Relaxed point defects in RuBiSe (P21/c)

Each is one defect in a periodic cell, named by the atoms that it adds and removes. Nearby atoms may have rearranged, and its site needn't be the most stable one. Unless it was free, the lattice is the bulk crystal's, which may come from another functional.

One interstitial Se atom (Bi16Ru16Se17, charge +2), relaxed in r2SCAN:
49
Lattice="-3.9087 6.4436 -6.0557 -3.9087 -6.4436 -6.0557 -9.1915 6.4436 5.9707" pbc="T T T"
Bi -7.148 -0.916 -8.338
Se -10.549 4.125 -8.05
Ru -8.327 3.133 -7.915
Ru -4.759 -0.09 -7.243
Se -8.998 0.862 -7.147
Bi -12.436 2.37 -6.887
Bi -5.942 -4.111 -6.752
Bi -5.925 2.33 -6.825
Bi -8.438 4.107 -5.363
Se -11.878 5.581 -5.054
Se -5.362 -0.876 -4.993
Se -5.357 5.552 -4.959
Ru -9.636 6.528 -4.95
Ru -9.646 0.082 -4.902
Ru -16.21 6.496 -4.938
Ru -12.586 3.349 -4.273
Ru -6.05 -3.145 -4.22
Se -10.342 2.357 -4.174
Ru -6.041 3.285 -4.245
Se -3.86 -4.178 -4.065
Se -3.799 2.371 -4.119
Bi -13.802 7.306 -3.892
Bi -7.222 0.89 -3.814
Bi -7.237 7.337 -3.801
Bi -9.708 5.399 -2.507
Bi -9.754 -0.889 -2.317
Bi -3.219 -0.919 -2.294
Se -13.217 4.104 -2
Se -6.638 4.057 -2.002
Se -13.227 10.539 -2.031
Ru -10.976 3.118 -1.915
Ru -4.405 3.128 -1.863
Ru -10.99 9.598 -1.932
Ru -7.283 6.3 -1.269
Se -11.867 7.44 -1.295
Ru -7.35 -0.074 -1.241
Ru -0.819 -0.112 -1.127
Se -11.661 0.842 -1.126
Se -5.102 0.861 -1.136
Bi -8.549 2.317 -0.818
Se -9.978 6.462 0.115
Bi -11.179 3.953 0.72
Bi -4.541 4.099 0.725
Bi -11.099 10.56 0.653
Se -7.795 5.387 0.99
Ru -12.3 6.547 1.12
Ru -8.673 3.274 1.775
Se -6.422 2.331 1.89
Bi -9.924 7.598 2.537

One interstitial Se atom (Bi16Ru16Se17, charge +4), loosely relaxed in r2SCAN:
49
Lattice="-3.9087 6.4436 -6.0557 -3.9087 -6.4436 -6.0557 -9.1915 6.4436 5.9707" pbc="T T T"
Ru -7.07 0.091 -10.924
Bi -7.173 -0.903 -8.334
Se -10.622 4.068 -8.147
Ru -8.36 3.184 -7.91
Ru -4.768 -0.06 -7.195
Se -9.028 0.903 -7.161
Bi -5.894 -4.115 -6.855
Bi -5.93 2.374 -6.753
Bi -8.367 -2.238 -5.389
Se -11.372 4.824 -5.353
Bi -14.992 4.148 -5.329
Bi -8.419 4.081 -5.33
Se -5.335 -0.863 -4.965
Se -5.364 5.569 -5.012
Se -12.048 7.149 -5.025
Ru -9.632 0.075 -4.9
Ru -9.701 6.61 -4.873
Ru -6.044 -3.116 -4.277
Ru -12.61 3.173 -4.259
Ru -6.023 3.318 -4.216
Se -3.852 -4.05 -4.145
Se -10.34 2.249 -4.094
Se -3.778 2.361 -4.108
Bi -7.222 0.914 -3.817
Bi -7.206 7.35 -3.815
Bi -14.226 7.612 -3.589
Bi -9.816 -0.852 -2.304
Bi -3.245 -0.885 -2.281
Bi -9.835 5.609 -2.313
Se -13.238 4.127 -2.049
Se -6.567 4.2 -2.026
Se -13.191 10.56 -2.011
Ru -11.016 3.149 -1.914
Ru -4.42 3.138 -1.857
Ru -10.968 9.613 -1.881
Ru -7.412 -0.07 -1.185
Ru -0.814 -0.089 -1.194
Ru -7.349 6.363 -1.248
Se -11.688 0.886 -1.124
Se -5.115 0.911 -1.105
Se -11.715 7.34 -1.142
Bi -8.536 2.596 -1.016
Bi -8.617 8.684 -0.827
Bi -11.122 4.142 0.659
Se -7.957 5.567 1.002
Ru -12.304 6.531 1.106
Ru -8.622 3.326 1.726
Se -6.24 2.552 2.004
Bi -9.912 7.273 2.203

One interstitial Se atom (Bi16Ru16Se17, charge +3, atomic moments summing to 0.9 μB), loosely relaxed in r2SCAN:
49
Lattice="-3.9087 6.4436 -6.0557 -3.9087 -6.4436 -6.0557 -9.1915 6.4436 5.9707" pbc="T T T"
Ru -7.089 0.087 -10.926
Bi -7.18 -0.897 -8.335
Se -10.619 4.069 -8.153
Ru -8.358 3.18 -7.908
Ru -4.773 -0.058 -7.197
Se -9.032 0.905 -7.154
Bi -5.9 -4.111 -6.849
Bi -5.931 2.369 -6.762
Bi -8.372 -2.241 -5.378
Se -11.348 4.799 -5.374
Bi -8.413 4.089 -5.337
Bi -14.999 4.151 -5.329
Se -5.338 -0.865 -4.97
Se -5.375 5.57 -5.014
Se -12.026 7.125 -5.016
Ru -9.632 0.082 -4.893
Ru -9.642 6.582 -4.878
Ru -6.032 -3.118 -4.277
Ru -12.618 3.186 -4.254
Ru -6.029 3.318 -4.22
Se -3.839 -4.057 -4.137
Se -10.344 2.255 -4.094
Se -3.785 2.359 -4.107
Bi -7.222 0.918 -3.814
Bi -7.203 7.353 -3.808
Bi -14.204 7.575 -3.625
Bi -9.816 -0.852 -2.298
Bi -3.252 -0.883 -2.286
Bi -9.828 5.606 -2.315
Se -13.243 4.128 -2.046
Se -6.574 4.203 -2.025
Se -13.202 10.56 -2.02
Ru -11.018 3.149 -1.911
Ru -4.424 3.148 -1.856
Ru -10.976 9.622 -1.875
Ru -7.408 -0.068 -1.204
Ru -0.826 -0.089 -1.201
Ru -7.354 6.371 -1.236
Se -11.697 0.887 -1.125
Se -5.103 0.912 -1.103
Se -11.716 7.343 -1.147
Bi -8.536 2.586 -1
Bi -8.621 8.695 -0.828
Bi -11.117 4.143 0.661
Se -7.961 5.577 1.017
Ru -12.307 6.529 1.104
Ru -8.626 3.333 1.737
Se -6.246 2.56 2.008
Bi -9.921 7.29 2.208

Bi in place of one Ru atom (Bi17Ru15Se16, charge +1), loosely relaxed in r2SCAN:
48
Lattice="-3.9087 6.4436 -6.0557 -3.9087 -6.4436 -6.0557 -9.1915 6.4436 5.9707" pbc="T T T"
Bi -7.077 0.033 -10.934
Bi -7.177 -0.942 -8.115
Se -10.569 4.124 -8.025
Ru -8.324 3.194 -7.885
Ru -4.722 -0.083 -7.231
Se -9.027 0.901 -7.141
Bi -12.418 2.33 -6.871
Bi -5.889 -4.107 -6.804
Bi -5.91 2.328 -6.804
Bi -8.488 4.121 -5.322
Se -5.796 5.471 -5.16
Se -5.344 -0.851 -4.989
Se -11.88 5.553 -5.041
Ru -9.647 0.087 -4.921
Ru -9.658 6.542 -4.903
Ru -12.567 3.27 -4.271
Ru -6.043 -3.097 -4.236
Se -10.322 2.352 -4.187
Ru -6.085 3.232 -4.22
Se -3.764 -3.805 -4.053
Se -3.832 2.317 -4.083
Bi -7.25 0.876 -3.798
Bi -13.608 7.373 -3.792
Bi -7.261 7.39 -3.789
Bi -9.749 -0.936 -2.362
Bi -9.743 5.569 -2.351
Bi -3.232 -0.858 -2.3
Ru -10.944 3.198 -1.963
Se -13.197 4.096 -2.024
Se -6.654 4.079 -1.976
Se -13.192 10.53 -2.029
Ru -10.935 9.557 -1.919
Ru -4.419 3.124 -1.835
Se -11.594 0.917 -1.479
Ru -7.369 -0.087 -1.222
Ru -0.807 -0.083 -1.173
Ru -7.342 6.369 -1.247
Se -11.654 7.301 -1.168
Se -5.119 0.868 -1.082
Bi -8.549 2.337 -0.817
Bi -11.026 4.183 0.634
Bi -4.558 4.122 0.742
Bi -11.03 10.318 0.661
Se -7.957 5.588 1.009
Ru -12.292 6.551 1.094
Ru -8.647 3.31 1.774
Se -6.431 2.343 1.888
Bi -9.855 7.321 2.188

Bi in place of one Ru atom (Bi17Ru15Se16, charge +3, atomic moments summing to 1.8 μB), loosely relaxed in r2SCAN:
48
Lattice="-3.9087 6.4436 -6.0557 -3.9087 -6.4436 -6.0557 -9.1915 6.4436 5.9707" pbc="T T T"
Bi -7.168 -0.955 -8.069
Se -10.572 4.124 -8.021
Ru -8.324 3.185 -7.88
Ru -4.73 -0.086 -7.241
Se -9.036 0.9 -7.156
Bi -12.414 2.324 -6.875
Bi -5.895 -4.102 -6.798
Bi -5.897 2.334 -6.806
Bi -8.497 4.13 -5.323
Se -5.779 5.481 -5.159
Se -11.885 5.548 -5.05
Se -5.347 -0.847 -4.98
Bi -16.222 6.493 -4.953
Ru -9.643 0.086 -4.924
Ru -9.669 6.541 -4.901
Ru -12.561 3.269 -4.27
Ru -6.054 -3.085 -4.224
Se -10.317 2.348 -4.184
Ru -6.038 3.275 -4.214
Se -3.785 -3.801 -4.058
Se -3.801 2.312 -4.094
Bi -7.246 0.892 -3.809
Bi -13.562 7.377 -3.765
Bi -7.275 7.394 -3.786
Bi -9.734 -0.945 -2.365
Bi -3.246 -0.863 -2.298
Bi -9.755 5.558 -2.341
Ru -10.962 3.164 -1.952
Se -13.206 4.084 -2.026
Se -6.668 4.081 -1.974
Se -13.189 10.535 -2.023
Ru -4.433 3.125 -1.863
Ru -10.942 9.551 -1.925
Se -11.641 0.902 -1.509
Ru -7.368 -0.073 -1.223
Ru -0.81 -0.074 -1.165
Ru -7.345 6.365 -1.247
Se -11.651 7.303 -1.164
Se -5.116 0.876 -1.077
Bi -8.554 2.329 -0.819
Bi -11.037 4.172 0.637
Bi -11.014 10.328 0.646
Bi -4.572 4.115 0.745
Se -7.955 5.581 1.009
Ru -12.292 6.536 1.09
Ru -8.653 3.318 1.77
Se -6.434 2.344 1.886
Bi -9.849 7.324 2.17

Bi in place of one Ru atom (Bi17Ru15Se16, charge -1), loosely relaxed in r2SCAN:
48
Lattice="-3.9087 6.4436 -6.0557 -3.9087 -6.4436 -6.0557 -9.1915 6.4436 5.9707" pbc="T T T"
Bi -7.147 0.035 -10.984
Bi -7.146 -0.934 -8.137
Se -10.578 4.124 -8.007
Ru -8.348 3.195 -7.849
Ru -4.71 -0.08 -7.196
Se -9.018 0.882 -7.121
Bi -12.433 2.332 -6.873
Bi -5.892 -4.115 -6.814
Bi -5.917 2.328 -6.777
Bi -8.472 4.134 -5.292
Se -5.812 5.454 -5.168
Se -5.353 -0.863 -4.967
Se -11.895 5.585 -5.004
Ru -9.655 0.08 -4.894
Ru -9.662 6.555 -4.879
Ru -12.58 3.286 -4.292
Ru -6.043 -3.12 -4.225
Se -10.338 2.357 -4.172
Ru -6.093 3.21 -4.175
Se -3.84 2.308 -4.055
Se -3.75 -3.817 -4.003
Bi -7.258 0.868 -3.771
Bi -13.678 7.37 -3.77
Bi -7.245 7.367 -3.78
Bi -9.762 -0.918 -2.326
Bi -3.274 -0.856 -2.295
Bi -9.752 5.573 -2.335
Se -13.195 4.102 -2.032
Se -13.217 10.546 -2.044
Ru -10.933 3.207 -1.943
Se -6.659 4.073 -1.947
Ru -10.949 9.574 -1.902
Ru -4.418 3.128 -1.798
Ru -0.89 -0.074 -1.356
Se -11.593 0.914 -1.431
Ru -7.381 -0.089 -1.197
Ru -7.343 6.367 -1.238
Se -11.67 7.316 -1.158
Se -5.137 0.871 -1.07
Bi -8.563 2.331 -0.79
Bi -11.035 4.179 0.647
Bi -11.049 10.338 0.677
Bi -4.55 4.123 0.753
Se -7.963 5.576 1.014
Ru -12.315 6.544 1.104
Ru -8.659 3.3 1.789
Se -6.435 2.349 1.908
Bi -9.863 7.327 2.159

Bi in place of one Ru atom (Bi17Ru15Se16, charge +2, atomic moments summing to 0.9 μB), loosely relaxed in r2SCAN:
48
Lattice="-3.9087 6.4436 -6.0557 -3.9087 -6.4436 -6.0557 -9.1915 6.4436 5.9707" pbc="T T T"
Bi -7.066 0.035 -10.934
Bi -7.171 -0.948 -8.101
Se -10.567 4.125 -8.02
Ru -8.321 3.194 -7.877
Ru -4.722 -0.089 -7.239
Se -9.027 0.9 -7.152
Bi -12.42 2.329 -6.877
Bi -5.891 -4.102 -6.799
Bi -5.898 2.328 -6.797
Bi -8.492 4.125 -5.314
Se -5.817 5.471 -5.168
Se -5.341 -0.847 -4.99
Se -11.892 5.549 -5.05
Ru -9.643 0.086 -4.928
Ru -9.674 6.547 -4.898
Ru -12.562 3.269 -4.275
Ru -6.047 -3.087 -4.229
Se -10.319 2.345 -4.192
Ru -6.046 3.25 -4.197
Se -3.802 2.308 -4.086
Se -3.773 -3.805 -4.05
Bi -7.248 0.881 -3.808
Bi -13.593 7.374 -3.775
Bi -7.269 7.393 -3.785
Bi -9.746 -0.935 -2.368
Bi -3.231 -0.859 -2.301
Bi -9.747 5.569 -2.346
Ru -10.948 3.19 -1.972
Se -13.2 4.087 -2.031
Se -6.664 4.081 -1.965
Se -13.194 10.536 -2.022
Ru -4.436 3.117 -1.854
Ru -10.942 9.559 -1.923
Se -11.596 0.913 -1.483
Ru -7.369 -0.076 -1.224
Ru -7.343 6.369 -1.246
Se -11.652 7.306 -1.167
Ru -0.805 -0.077 -1.15
Se -5.114 0.868 -1.075
Bi -8.556 2.332 -0.821
Bi -11.036 4.174 0.625
Bi -4.564 4.119 0.738
Bi -11.024 10.325 0.654
Se -7.955 5.581 1.007
Ru -12.285 6.541 1.086
Ru -8.662 3.311 1.771
Se -6.439 2.348 1.887
Bi -9.845 7.319 2.19

Bi in place of one Ru atom (Bi17Ru15Se16, charge +4, atomic moments summing to 0.9 μB), loosely relaxed in r2SCAN:
48
Lattice="-3.9087 6.4436 -6.0557 -3.9087 -6.4436 -6.0557 -9.1915 6.4436 5.9707" pbc="T T T"
Bi -7.168 -0.961 -8.06
Se -10.572 4.127 -8.021
Ru -8.323 3.182 -7.881
Ru -4.731 -0.085 -7.243
Se -9.035 0.9 -7.162
Bi -12.412 2.324 -6.875
Bi -5.894 -4.107 -6.795
Bi -5.903 2.332 -6.804
Bi -8.507 4.131 -5.322
Se -11.897 5.549 -5.06
Se -5.775 5.482 -5.137
Se -5.344 -0.847 -4.978
Bi -16.209 6.496 -4.975
Ru -9.636 0.08 -4.931
Ru -9.677 6.542 -4.902
Ru -12.554 3.285 -4.269
Ru -6.052 -3.077 -4.222
Se -10.315 2.34 -4.185
Ru -6.029 3.283 -4.208
Se -3.781 -3.795 -4.057
Se -3.8 2.306 -4.102
Bi -7.241 0.896 -3.816
Bi -7.273 7.395 -3.777
Bi -13.529 7.389 -3.735
Bi -9.734 -0.949 -2.37
Bi -3.247 -0.866 -2.292
Bi -9.757 5.558 -2.339
Ru -10.965 3.159 -1.956
Se -13.208 4.084 -2.022
Se -6.678 4.08 -1.971
Se -13.199 10.526 -2.02
Ru -4.447 3.118 -1.88
Ru -10.947 9.546 -1.934
Se -11.647 0.902 -1.527
Ru -7.372 -0.062 -1.223
Ru -7.343 6.362 -1.241
Se -11.644 7.303 -1.155
Ru -0.808 -0.08 -1.141
Se -5.118 0.88 -1.079
Bi -8.563 2.325 -0.831
Bi -11.037 4.182 0.634
Bi -11.014 10.318 0.639
Bi -4.57 4.106 0.742
Se -7.955 5.583 1.009
Ru -12.291 6.528 1.094
Ru -8.663 3.323 1.764
Se -6.439 2.345 1.882
Bi -9.839 7.332 2.175

Ru in place of one Bi atom (Bi15Ru17Se16, charge +1, atomic moments summing to 1.9 μB), loosely relaxed in r2SCAN:
48
Lattice="-3.9087 6.4436 -6.0557 -3.9087 -6.4436 -6.0557 -9.1915 6.4436 5.9707" pbc="T T T"
Bi -7.15 -0.875 -8.352
Se -10.559 4.104 -8.047
Ru -8.311 3.148 -7.923
Ru -4.715 -0.089 -7.253
Se -9.02 0.89 -7.164
Bi -12.459 2.354 -6.853
Bi -5.926 -4.115 -6.815
Bi -5.902 2.33 -6.805
Bi -8.457 4.12 -5.317
Se -5.312 -0.907 -5.016
Se -11.891 5.58 -5.028
Se -5.339 5.594 -4.983
Ru -16.184 6.539 -4.961
Ru -9.642 0.09 -4.895
Ru -9.657 6.537 -4.921
Ru -6.027 -3.131 -4.251
Ru -12.6 3.314 -4.262
Se -3.693 -3.954 -4.178
Ru -6.036 3.303 -4.224
Se -10.347 2.369 -4.098
Se -3.793 2.352 -4.084
Bi -13.805 7.345 -3.857
Bi -7.213 0.9 -3.802
Bi -7.235 7.352 -3.817
Bi -9.781 -0.894 -2.333
Bi -3.175 -0.947 -2.307
Bi -9.776 5.581 -2.307
Se -13.226 4.101 -2.011
Se -6.663 4.125 -1.982
Se -13.225 10.556 -2.016
Ru -4.425 3.154 -1.852
Ru -10.989 9.597 -1.915
Ru -10.984 3.188 -1.8
Ru -7.363 -0.068 -1.24
Ru -0.81 -0.059 -1.184
Se -11.676 0.877 -1.161
Ru -7.357 6.397 -1.226
Se -11.671 7.307 -1.191
Se -5.113 0.864 -1.13
Bi -8.57 2.359 -0.797
Ru -11.158 3.908 0.696
Bi -4.558 4.13 0.72
Bi -11.122 10.546 0.694
Se -7.986 5.601 1.007
Ru -12.092 6.124 0.971
Ru -8.823 3.361 1.742
Se -6.498 2.37 1.88
Bi -9.855 7.289 2.182

Ru in place of one Bi atom (Bi15Ru17Se16, charge -1), relaxed in r2SCAN:
48
Lattice="-3.9087 6.4436 -6.0557 -3.9087 -6.4436 -6.0557 -9.1915 6.4436 5.9707" pbc="T T T"
Bi -7.139 -0.888 -8.355
Se -10.549 4.095 -8.051
Ru -8.297 3.155 -7.928
Ru -4.722 -0.079 -7.262
Se -9.019 0.889 -7.178
Bi -12.451 2.353 -6.856
Bi -5.912 -4.116 -6.814
Bi -5.906 2.329 -6.818
Bi -8.461 4.104 -5.328
Se -5.319 -0.885 -5.009
Se -11.891 5.58 -5.02
Se -5.339 5.589 -4.984
Ru -16.184 6.53 -4.958
Ru -9.643 0.067 -4.908
Ru -9.648 6.525 -4.903
Ru -6.021 -3.126 -4.262
Ru -12.59 3.304 -4.262
Se -3.622 -3.901 -4.218
Ru -6.045 3.299 -4.233
Se -10.342 2.347 -4.1
Se -3.8 2.307 -4.121
Bi -13.812 7.35 -3.855
Bi -7.223 0.89 -3.81
Bi -7.229 7.361 -3.813
Bi -9.778 -0.892 -2.337
Bi -3.178 -0.935 -2.337
Bi -9.788 5.562 -2.285
Se -13.206 4.099 -1.988
Se -6.66 4.105 -1.982
Se -13.228 10.547 -2.027
Ru -4.416 3.14 -1.867
Ru -10.975 9.601 -1.904
Ru -10.985 3.155 -1.813
Ru -7.367 -0.066 -1.236
Ru -0.812 -0.068 -1.186
Se -11.677 0.865 -1.156
Ru -7.358 6.388 -1.237
Se -11.662 7.31 -1.16
Se -5.11 0.857 -1.118
Bi -8.58 2.345 -0.781
Ru -11.16 3.915 0.696
Bi -4.554 4.102 0.717
Bi -11.114 10.541 0.696
Se -8.009 5.583 0.999
Ru -12.23 6.391 1.063
Ru -8.796 3.33 1.756
Se -6.495 2.359 1.882
Bi -9.866 7.307 2.186

Ru in place of one Bi atom (Bi15Ru17Se16, charge +2, atomic moments summing to 1 μB), relaxed in r2SCAN:
48
Lattice="-3.9087 6.4436 -6.0557 -3.9087 -6.4436 -6.0557 -9.1915 6.4436 5.9707" pbc="T T T"
Bi -7.161 -0.867 -8.345
Se -10.555 4.109 -8.045
Ru -8.305 3.152 -7.927
Ru -4.713 -0.088 -7.249
Se -9.025 0.905 -7.156
Bi -12.461 2.359 -6.853
Bi -5.929 -4.108 -6.813
Bi -5.9 2.337 -6.798
Bi -8.461 4.12 -5.312
Se -5.309 -0.894 -5.021
Se -11.885 5.577 -5.031
Se -5.345 5.6 -4.978
Ru -16.189 6.542 -4.959
Ru -9.65 0.096 -4.895
Ru -9.652 6.541 -4.922
Ru -6.009 -3.117 -4.251
Ru -12.608 3.321 -4.265
Se -3.69 -3.954 -4.17
Ru -6.04 3.311 -4.214
Se -10.355 2.37 -4.099
Se -3.795 2.377 -4.062
Bi -13.806 7.347 -3.867
Bi -7.22 0.91 -3.792
Bi -7.239 7.365 -3.827
Bi -9.785 -0.893 -2.337
Bi -3.168 -0.944 -2.314
Bi -9.773 5.575 -2.293
Se -13.233 4.099 -2.017
Se -6.667 4.136 -1.978
Se -13.218 10.556 -2.008
Ru -10.989 9.594 -1.908
Ru -10.991 3.179 -1.805
Ru -4.437 3.164 -1.842
Ru -7.359 -0.071 -1.235
Ru -0.812 -0.056 -1.18
Se -11.678 0.874 -1.164
Ru -7.362 6.407 -1.223
Se -11.689 7.311 -1.202
Se -5.114 0.869 -1.128
Bi -8.567 2.358 -0.805
Ru -11.125 3.87 0.675
Bi -4.559 4.135 0.73
Bi -11.13 10.556 0.701
Ru -12.038 5.981 0.905
Se -7.988 5.593 0.997
Ru -8.82 3.363 1.743
Se -6.494 2.373 1.883
Bi -9.869 7.282 2.191

Ru in place of one Se atom (Bi16Ru17Se15, charge +2), loosely relaxed in r2SCAN:
48
Lattice="-3.9087 6.4436 -6.0557 -3.9087 -6.4436 -6.0557 -9.1915 6.4436 5.9707" pbc="T T T"
Bi -7.185 -0.866 -8.323
Se -10.609 4.106 -8.055
Ru -8.43 2.988 -7.907
Ru -4.696 -0.086 -7.246
Ru -8.946 0.821 -7.239
Bi -12.468 2.344 -6.851
Bi -5.903 -4.108 -6.847
Bi -5.954 2.28 -6.813
Bi -8.468 4.114 -5.315
Se -5.332 -0.871 -5.008
Ru -9.636 0.153 -5.004
Se -11.88 5.588 -5.03
Se -5.33 5.563 -5.02
Ru -16.198 6.534 -4.971
Ru -9.63 6.53 -4.902
Ru -12.597 3.321 -4.291
Ru -6.046 -3.128 -4.249
Ru -6.05 3.319 -4.247
Se -3.811 -4.081 -4.139
Se -10.366 2.37 -4.148
Se -3.801 2.358 -4.122
Bi -7.214 0.896 -3.802
Bi -13.778 7.343 -3.85
Bi -7.165 7.354 -3.815
Bi -9.783 -0.891 -2.34
Bi -3.225 -0.894 -2.298
Bi -9.779 5.559 -2.328
Se -13.197 4.113 -2.037
Se -6.682 4.077 -1.993
Se -13.223 10.535 -2.044
Ru -10.962 3.135 -1.904
Ru -4.432 3.111 -1.868
Ru -10.987 9.589 -1.907
Ru -7.349 -0.086 -1.236
Ru -0.811 -0.073 -1.195
Se -11.666 0.867 -1.151
Ru -7.268 6.388 -1.187
Se -5.104 0.861 -1.109
Se -11.655 7.331 -1.136
Bi -8.563 2.313 -0.798
Bi -11.085 4.137 0.676
Bi -4.556 4.109 0.693
Bi -11.104 10.575 0.671
Se -8.003 5.582 1.042
Ru -12.289 6.532 1.096
Ru -8.676 3.302 1.775
Se -6.432 2.349 1.9
Bi -9.894 7.363 2.205

Ru in place of one Se atom (Bi16Ru17Se15, charge -2), loosely relaxed in r2SCAN:
48
Lattice="-3.9087 6.4436 -6.0557 -3.9087 -6.4436 -6.0557 -9.1915 6.4436 5.9707" pbc="T T T"
Bi -7.241 -0.792 -8.292
Se -10.616 4.127 -8.074
Ru -8.402 3.122 -7.952
Ru -8.822 0.964 -7.122
Bi -12.436 2.314 -6.858
Bi -5.926 -4.115 -6.837
Bi -6.06 2.18 -6.786
Bi -8.464 4.123 -5.326
Se -5.326 -0.863 -5.016
Ru -9.679 0.114 -4.957
Se -11.881 5.585 -5.043
Se -5.324 5.562 -5.025
Ru -16.183 6.529 -4.986
Ru -9.639 6.542 -4.902
Ru -6.058 -3.135 -4.257
Ru -12.591 3.313 -4.301
Se -10.348 2.375 -4.162
Ru -6.061 3.294 -4.248
Se -3.82 -4.092 -4.146
Se -3.804 2.363 -4.133
Bi -7.264 0.889 -3.85
Bi -13.785 7.328 -3.836
Bi -7.15 7.322 -3.743
Bi -9.787 -0.896 -2.344
Bi -3.203 -0.882 -2.311
Bi -9.757 5.555 -2.325
Se -13.206 4.097 -2.042
Se -6.666 4.087 -1.988
Se -13.233 10.507 -2.028
Ru -10.966 3.145 -1.904
Ru -4.425 3.122 -1.875
Ru -10.97 9.588 -1.897
Ru -13.857 6.323 -1.291
Ru -7.373 -0.087 -1.226
Ru -0.803 -0.071 -1.208
Se -11.659 0.871 -1.16
Ru -7.32 6.328 -1.196
Se -11.652 7.325 -1.156
Se -5.115 0.866 -1.115
Bi -8.557 2.322 -0.806
Bi -11.085 4.12 0.673
Bi -4.552 4.13 0.683
Bi -11.093 10.575 0.666
Se -7.995 5.576 1.048
Ru -12.271 6.54 1.087
Ru -8.684 3.279 1.772
Se -6.423 2.352 1.902
Bi -9.876 7.351 2.195

Ru in place of one Se atom (Bi16Ru17Se15, charge +1, atomic moments summing to 0.9 μB), loosely relaxed in r2SCAN:
48
Lattice="-3.9087 6.4436 -6.0557 -3.9087 -6.4436 -6.0557 -9.1915 6.4436 5.9707" pbc="T T T"
Bi -7.182 -0.846 -8.302
Se -10.604 4.117 -8.061
Ru -8.404 3.02 -7.898
Ru -8.991 0.845 -7.285
Ru -4.687 -0.099 -7.242
Bi -12.462 2.347 -6.857
Bi -5.907 -4.114 -6.837
Bi -5.965 2.258 -6.81
Bi -8.464 4.127 -5.313
Se -5.324 -0.88 -5.001
Ru -9.646 0.152 -5.017
Se -11.877 5.585 -5.037
Se -5.327 5.562 -5.021
Ru -16.197 6.542 -4.97
Ru -9.633 6.538 -4.905
Ru -12.595 3.322 -4.295
Ru -6.052 -3.136 -4.248
Se -10.359 2.374 -4.164
Ru -6.055 3.309 -4.244
Se -3.806 -4.067 -4.138
Se -3.798 2.365 -4.123
Bi -7.226 0.886 -3.815
Bi -13.777 7.333 -3.848
Bi -7.159 7.339 -3.784
Bi -9.788 -0.892 -2.353
Bi -3.212 -0.896 -2.301
Bi -9.788 5.55 -2.334
Se -13.199 4.106 -2.035
Se -6.675 4.08 -1.985
Se -13.228 10.522 -2.03
Ru -10.966 3.136 -1.907
Ru -4.427 3.109 -1.869
Ru -10.978 9.588 -1.902
Ru -7.356 -0.077 -1.239
Ru -0.807 -0.074 -1.196
Se -11.66 0.861 -1.153
Ru -7.333 6.359 -1.184
Se -5.101 0.857 -1.114
Se -11.655 7.329 -1.138
Bi -8.561 2.324 -0.798
Bi -11.079 4.138 0.672
Bi -4.548 4.121 0.689
Bi -11.099 10.586 0.671
Se -7.999 5.579 1.059
Ru -12.282 6.537 1.099
Ru -8.675 3.29 1.781
Se -6.424 2.355 1.904
Bi -9.885 7.361 2.209

Ru in place of one Se atom (Bi16Ru17Se15, charge -1, atomic moments summing to 1 μB), loosely relaxed in r2SCAN:
48
Lattice="-3.9087 6.4436 -6.0557 -3.9087 -6.4436 -6.0557 -9.1915 6.4436 5.9707" pbc="T T T"
Bi -7.212 -0.806 -8.282
Se -10.604 4.124 -8.069
Ru -8.383 3.103 -7.924
Ru -8.937 0.92 -7.219
Bi -12.445 2.331 -6.859
Bi -5.918 -4.111 -6.837
Bi -6.011 2.226 -6.802
Bi -8.467 4.118 -5.317
Se -5.323 -0.877 -5.005
Ru -9.665 0.127 -4.973
Se -11.877 5.585 -5.047
Se -5.325 5.559 -5.02
Ru -16.187 6.527 -4.979
Ru -9.635 6.541 -4.908
Ru -6.056 -3.144 -4.251
Ru -12.59 3.319 -4.301
Se -10.347 2.376 -4.161
Ru -6.058 3.292 -4.247
Se -3.812 -4.088 -4.138
Se -3.799 2.365 -4.131
Bi -7.248 0.885 -3.844
Bi -13.781 7.325 -3.841
Bi -7.16 7.318 -3.754
Bi -9.788 -0.9 -2.346
Bi -3.204 -0.881 -2.305
Bi -9.775 5.548 -2.331
Se -13.203 4.103 -2.041
Se -6.669 4.084 -1.988
Se -13.229 10.517 -2.028
Ru -10.97 3.142 -1.902
Ru -4.422 3.121 -1.878
Ru -10.973 9.585 -1.9
Ru -13.87 6.332 -1.281
Ru -7.363 -0.077 -1.24
Ru -0.806 -0.069 -1.2
Se -11.659 0.866 -1.156
Ru -7.339 6.333 -1.187
Se -5.107 0.869 -1.115
Se -11.654 7.324 -1.149
Bi -8.559 2.325 -0.804
Bi -11.084 4.126 0.674
Bi -4.55 4.126 0.686
Bi -11.093 10.578 0.668
Se -7.997 5.576 1.062
Ru -12.275 6.538 1.093
Ru -8.682 3.279 1.776
Se -6.424 2.351 1.902
Bi -9.879 7.357 2.202

Se in place of one Ru atom (Bi16Ru15Se17, charge +2), relaxed in r2SCAN:
48
Lattice="-3.9087 6.4436 -6.0557 -3.9087 -6.4436 -6.0557 -9.1915 6.4436 5.9707" pbc="T T T"
Bi -7.11 -0.935 -8.059
Se -10.591 4.138 -8.055
Ru -8.353 3.187 -7.906
Ru -4.687 -0.074 -7.198
Se -9.043 0.908 -7.178
Bi -12.421 2.341 -6.919
Bi -5.913 -4.121 -6.813
Bi -5.918 2.347 -6.825
Bi -8.471 4.153 -5.349
Se -5.508 5.518 -5.155
Se -11.876 5.543 -5.06
Se -5.356 -0.85 -4.958
Ru -9.648 0.084 -4.944
Ru -9.658 6.55 -4.905
Se -15.865 6.328 -4.653
Ru -12.575 3.295 -4.298
Ru -6.071 3.317 -4.268
Ru -6.042 -3.112 -4.244
Se -10.327 2.358 -4.194
Se -3.838 2.334 -4.083
Se -3.791 -3.932 -4.046
Bi -7.263 0.913 -3.81
Bi -7.221 7.337 -3.836
Bi -13.52 7.353 -3.694
Bi -9.754 5.543 -2.356
Bi -9.817 -0.866 -2.344
Bi -3.289 -0.856 -2.322
Se -13.236 10.551 -2.068
Ru -10.981 3.14 -1.954
Se -13.204 4.083 -2.022
Se -6.672 4.093 -2.001
Ru -4.423 3.158 -1.852
Ru -10.973 9.599 -1.924
Se -11.768 0.896 -1.399
Ru -0.897 -0.082 -1.273
Ru -7.346 6.363 -1.27
Ru -7.395 -0.063 -1.228
Se -5.151 0.903 -1.098
Se -11.622 7.31 -1.141
Bi -8.58 2.335 -0.825
Bi -11.107 4.122 0.66
Bi -11.039 10.312 0.672
Bi -4.571 4.115 0.762
Se -7.967 5.578 0.982
Ru -12.308 6.55 1.103
Ru -8.678 3.328 1.749
Se -6.438 2.353 1.902
Bi -9.861 7.327 2.139
